Relaxed surfaces of CaBi2S4 (R-3m)

Miller indices refer to the conventional cell with roughly a = 4.1 Å, c = 38.6 Å. A slab's termination, or an adsorbate's site, needn't be the most stable one. Unless it was free, the lattice is the bulk crystal's, which may come from another functional.

A (0001) slab (2 Bi, 1 Ca and 4 S atoms), relaxed in r2SCAN:
7
Lattice="4.0384 0 0 -2.0192 3.4974 0 0 0 24.906" pbc="T T F"
S 0 0 7.52
Bi 0 2.332 8.925
S 2.019 1.166 10.843
Ca 0 0 12.453
S 0 2.332 14.063
Bi 2.019 1.166 15.981
S 0 0 17.386
